Relaxed structures from a DFT study of atomic S adsorbed on bare NiSi(010), in the setting Pnma, whose b is the shortest axis

They can include metastable forms and reference structures, such as a clean host or a free molecule. Learned potentials proposed many of the starting structures, and made any amorphous part.

A slab (Ni40SSi40), relaxed in r2SCAN+rVV10 with the first 32 atoms held:
81
Lattice="10.1792 0 0 0 11.0949 0 0 0 24" pbc="T T F"
Si 4.181 0.468 5
Si 9.271 0.468 5
Si 1.636 2.305 5
Si 6.726 2.305 5
Ni 5.048 3.819 5
Ni 10.138 3.819 5
Ni 2.503 4.502 5
Ni 7.593 4.502 5
Si 4.181 6.016 5
Si 9.271 6.016 5
Si 1.636 7.853 5
Si 6.726 7.853 5
Ni 5.048 9.367 5
Ni 10.138 9.367 5
Ni 2.503 10.049 5
Ni 7.593 10.049 5
Ni 2.586 1.046 6.674
Ni 7.676 1.046 6.674
Ni 0.041 1.728 6.674
Ni 5.131 1.728 6.674
Si 3.453 3.242 6.674
Si 8.543 3.242 6.674
Si 0.908 5.079 6.674
Si 5.998 5.079 6.674
Ni 2.586 6.593 6.674
Ni 7.676 6.593 6.674
Ni 0.041 7.276 6.674
Ni 5.131 7.276 6.674
Si 3.453 8.79 6.674
Si 8.543 8.79 6.674
Si 0.908 10.627 6.674
Si 5.998 10.627 6.674
Si 9.265 0.449 8.322
Si 4.176 0.46 8.334
Si 1.639 2.322 8.325
Si 6.705 2.32 8.323
Ni 5.035 3.833 8.347
Ni 10.117 3.802 8.31
Ni 2.498 4.51 8.327
Si 4.185 6.019 8.34
Si 9.243 6.003 8.323
Si 1.651 7.871 8.343
Ni 5.033 9.356 8.348
Ni 10.137 9.357 8.332
Ni 7.577 4.506 8.361
Si 6.729 7.853 8.368
Ni 2.493 10.048 8.369
Ni 7.585 10.04 8.354
Ni 0.057 7.252 9.928
Ni 2.578 1.076 9.992
Ni 7.656 1.053 9.968
Ni 0.051 1.706 9.971
Ni 5.109 1.731 9.991
Si 8.553 3.209 10.012
Si 3.44 3.288 10.041
Si 0.898 5.035 9.962
Si 6.022 5.098 10.029
Ni 2.581 6.602 9.981
Ni 5.112 7.271 10.043
Si 0.885 10.647 10.016
Si 5.976 10.644 10.016
Ni 7.692 6.637 10.077
Si 3.412 8.765 10.058
Si 8.619 8.826 10.058
Ni 5.031 3.808 11.545
Ni 10.116 3.757 11.529
Ni 7.584 4.477 11.549
Ni 7.556 10.096 11.545
Si 4.181 0.454 11.643
Si 9.261 0.465 11.627
Si 1.72 2.415 11.649
Si 6.759 2.358 11.629
Ni 2.418 4.651 11.622
Si 6.732 8.001 11.616
Ni 4.982 9.405 11.559
Ni 2.461 10.117 11.572
Si 4.268 5.92 11.669
Si 9.336 5.899 11.677
Ni 10.148 9.48 11.657
Si 1.318 6.872 11.911
S 1.537 8.723 13.02

A slab (Ni40SSi40), relaxed in rev-vdW-DF2 with the first 32 atoms held:
81
Lattice="10.2708 0 0 0 11.1947 0 0 0 24.216" pbc="T T F"
Si 4.219 0.472 5.045
Si 9.354 0.472 5.045
Si 1.651 2.326 5.045
Si 6.787 2.326 5.045
Ni 5.093 3.853 5.045
Ni 10.229 3.853 5.045
Ni 2.526 4.543 5.045
Ni 7.661 4.543 5.045
Si 4.219 6.07 5.045
Si 9.354 6.07 5.045
Si 1.651 7.924 5.045
Si 6.787 7.924 5.045
Ni 5.093 9.451 5.045
Ni 10.229 9.451 5.045
Ni 2.526 10.139 5.045
Ni 7.661 10.139 5.045
Ni 2.609 1.055 6.734
Ni 7.745 1.055 6.734
Ni 0.041 1.744 6.734
Ni 5.177 1.744 6.734
Si 3.484 3.271 6.734
Si 8.62 3.271 6.734
Si 0.916 5.125 6.734
Si 6.052 5.125 6.734
Ni 2.609 6.652 6.734
Ni 7.745 6.652 6.734
Ni 0.041 7.341 6.734
Ni 5.177 7.341 6.734
Si 3.484 8.869 6.734
Si 8.62 8.869 6.734
Si 0.916 10.723 6.734
Si 6.052 10.723 6.734
Si 4.195 0.462 8.407
Si 9.316 0.45 8.382
Si 1.661 2.343 8.396
Si 6.781 2.324 8.416
Ni 5.09 3.848 8.387
Ni 10.216 3.857 8.401
Ni 2.505 4.542 8.434
Ni 7.641 4.54 8.404
Si 4.193 6.065 8.408
Si 9.331 6.06 8.406
Si 1.629 7.924 8.421
Si 6.76 7.915 8.409
Ni 5.079 9.448 8.405
Ni 2.509 10.141 8.422
Ni 7.642 10.135 8.427
Ni 10.212 9.46 8.455
Ni 0.035 1.748 9.968
Ni 2.609 1.098 10.123
Ni 7.748 1.094 10.135
Ni 5.179 1.715 10.072
Si 3.547 3.281 10.074
Si 8.616 3.288 10.093
Si 0.889 5.108 10.128
Si 6.048 5.11 10.104
Ni 7.724 6.648 10.088
Ni 2.584 6.654 10.107
Ni 0.02 7.304 10.096
Ni 5.165 7.304 10.085
Si 3.505 8.85 10.097
Si 8.594 8.826 10.103
Si 6.068 10.723 10.102
Si 0.936 10.774 10.121
Ni 2.493 4.508 11.614
Ni 5.073 9.445 11.644
Ni 10.182 9.455 11.586
Ni 2.517 10.139 11.629
Si 9.362 0.407 11.725
Ni 10.162 3.813 11.713
Ni 5.047 3.857 11.679
Ni 7.594 4.525 11.665
Si 4.217 5.994 11.745
Si 9.335 5.972 11.74
Si 1.655 8.026 11.718
Ni 7.621 10.122 11.651
Si 4.265 0.397 11.754
Si 1.702 2.393 11.758
Si 6.764 2.384 11.772
Si 6.795 7.97 11.767
S 0 1.924 13.124

A slab (Ni40SSi40), relaxed in vdW-DF2 with the first 32 atoms held:
81
Lattice="10.5823 0 0 0 11.5342 0 0 0 24.9504" pbc="T T F"
Si 4.347 0.486 5.198
Si 9.638 0.486 5.198
Si 1.701 2.396 5.198
Si 6.992 2.396 5.198
Ni 5.248 3.97 5.198
Ni 10.54 3.97 5.198
Ni 2.602 4.68 5.198
Ni 7.894 4.68 5.198
Si 4.347 6.254 5.198
Si 9.638 6.254 5.198
Si 1.701 8.164 5.198
Si 6.992 8.164 5.198
Ni 5.248 9.738 5.198
Ni 10.54 9.738 5.198
Ni 2.602 10.447 5.198
Ni 7.894 10.447 5.198
Ni 2.688 1.087 6.938
Ni 7.98 1.087 6.938
Ni 0.043 1.796 6.938
Ni 5.334 1.796 6.938
Si 3.59 3.37 6.938
Si 8.881 3.37 6.938
Si 0.944 5.28 6.938
Si 6.236 5.28 6.938
Ni 2.688 6.854 6.938
Ni 7.98 6.854 6.938
Ni 0.043 7.564 6.938
Ni 5.334 7.564 6.938
Si 3.59 9.138 6.938
Si 8.881 9.138 6.938
Si 0.944 11.048 6.938
Si 6.236 11.048 6.938
Si 9.578 0.435 8.594
Si 4.307 0.459 8.646
Si 1.705 2.434 8.631
Ni 5.263 3.994 8.637
Ni 10.545 4.005 8.65
Si 9.598 6.231 8.649
Si 6.976 2.412 8.661
Ni 2.602 4.652 8.688
Ni 7.889 4.655 8.651
Si 4.304 6.237 8.651
Si 1.665 8.174 8.666
Si 6.947 8.166 8.654
Ni 5.251 9.762 8.657
Ni 10.542 9.771 8.708
Ni 2.607 10.414 8.671
Ni 7.888 10.408 8.679
Ni 0.014 1.768 10.186
Ni 2.669 1.17 10.431
Ni 7.963 1.168 10.448
Ni 5.319 1.733 10.361
Si 3.68 3.35 10.354
Si 8.896 3.352 10.364
Si 0.917 5.292 10.437
Si 6.243 5.306 10.401
Ni 2.634 6.877 10.417
Ni 7.937 6.882 10.388
Ni 0.001 7.498 10.394
Ni 5.294 7.492 10.387
Si 3.616 9.075 10.395
Si 8.869 9.061 10.401
Si 0.982 11.143 10.408
Si 6.272 11.087 10.396
Ni 2.571 4.602 11.899
Ni 7.845 4.63 11.93
Ni 5.242 9.757 11.911
Ni 10.511 9.777 11.855
Ni 2.605 10.43 11.903
Ni 7.884 10.43 11.928
Si 9.649 0.412 12.031
Ni 10.472 3.939 12.009
Ni 5.215 3.997 11.957
Si 4.369 0.37 12.084
Si 1.712 2.48 12.102
Si 6.942 2.496 12.119
Si 4.299 6.127 12.086
Si 9.591 6.112 12.076
Si 1.673 8.31 12.06
Si 6.99 8.281 12.093
S 0.002 1.928 13.471

A slab (Ni40SSi40), relaxed in RPBE with the first 32 atoms held:
81
Lattice="10.3644 0 0 0 11.2968 0 0 0 24.4368" pbc="T T F"
Si 4.257 0.476 5.091
Si 9.44 0.476 5.091
Si 1.666 2.347 5.091
Si 6.848 2.347 5.091
Ni 5.14 3.889 5.091
Ni 10.322 3.889 5.091
Ni 2.549 4.584 5.091
Ni 7.731 4.584 5.091
Si 4.257 6.125 5.091
Si 9.44 6.125 5.091
Si 1.666 7.996 5.091
Si 6.848 7.996 5.091
Ni 5.14 9.537 5.091
Ni 10.322 9.537 5.091
Ni 2.549 10.232 5.091
Ni 7.731 10.232 5.091
Ni 2.633 1.065 6.795
Ni 7.816 1.065 6.795
Ni 0.042 1.759 6.795
Ni 5.224 1.759 6.795
Si 3.516 3.301 6.795
Si 8.699 3.301 6.795
Si 0.924 5.171 6.795
Si 6.107 5.171 6.795
Ni 2.633 6.713 6.795
Ni 7.816 6.713 6.795
Ni 0.042 7.408 6.795
Ni 5.224 7.408 6.795
Si 3.516 8.95 6.795
Si 8.699 8.95 6.795
Si 0.924 10.82 6.795
Si 6.107 10.82 6.795
Si 9.415 0.446 8.452
Si 4.248 0.458 8.478
Si 1.69 2.373 8.467
Si 6.86 2.353 8.489
Ni 5.138 3.881 8.466
Ni 10.311 3.892 8.476
Ni 2.53 4.587 8.513
Ni 7.713 4.586 8.481
Si 4.245 6.114 8.483
Si 9.43 6.11 8.48
Si 1.659 8.001 8.496
Si 6.836 7.993 8.483
Ni 5.129 9.53 8.483
Ni 10.308 9.541 8.535
Ni 2.535 10.235 8.501
Ni 7.715 10.23 8.505
Ni 0.039 1.77 10.05
Ni 2.637 1.105 10.207
Ni 7.827 1.103 10.222
Ni 5.23 1.736 10.151
Si 3.57 3.308 10.169
Si 8.691 3.32 10.188
Si 0.891 5.152 10.227
Si 6.098 5.154 10.2
Ni 2.61 6.71 10.199
Ni 7.795 6.706 10.176
Ni 0.023 7.371 10.187
Ni 5.216 7.373 10.176
Si 3.538 8.931 10.193
Si 8.667 8.907 10.2
Si 6.123 10.823 10.196
Si 0.939 10.877 10.213
Ni 2.512 4.543 11.728
Ni 10.276 9.545 11.695
Ni 2.545 10.242 11.735
Si 4.319 0.402 11.836
Si 9.47 0.424 11.824
Si 1.696 2.411 11.838
Ni 10.248 3.846 11.833
Ni 5.092 3.879 11.79
Ni 7.662 4.568 11.779
Si 4.264 6.032 11.828
Si 9.422 6.021 11.827
Si 1.679 8.115 11.796
Ni 5.125 9.533 11.756
Ni 7.701 10.229 11.763
Si 6.835 2.407 11.856
Si 6.87 8.056 11.854
S 0.029 1.917 13.258
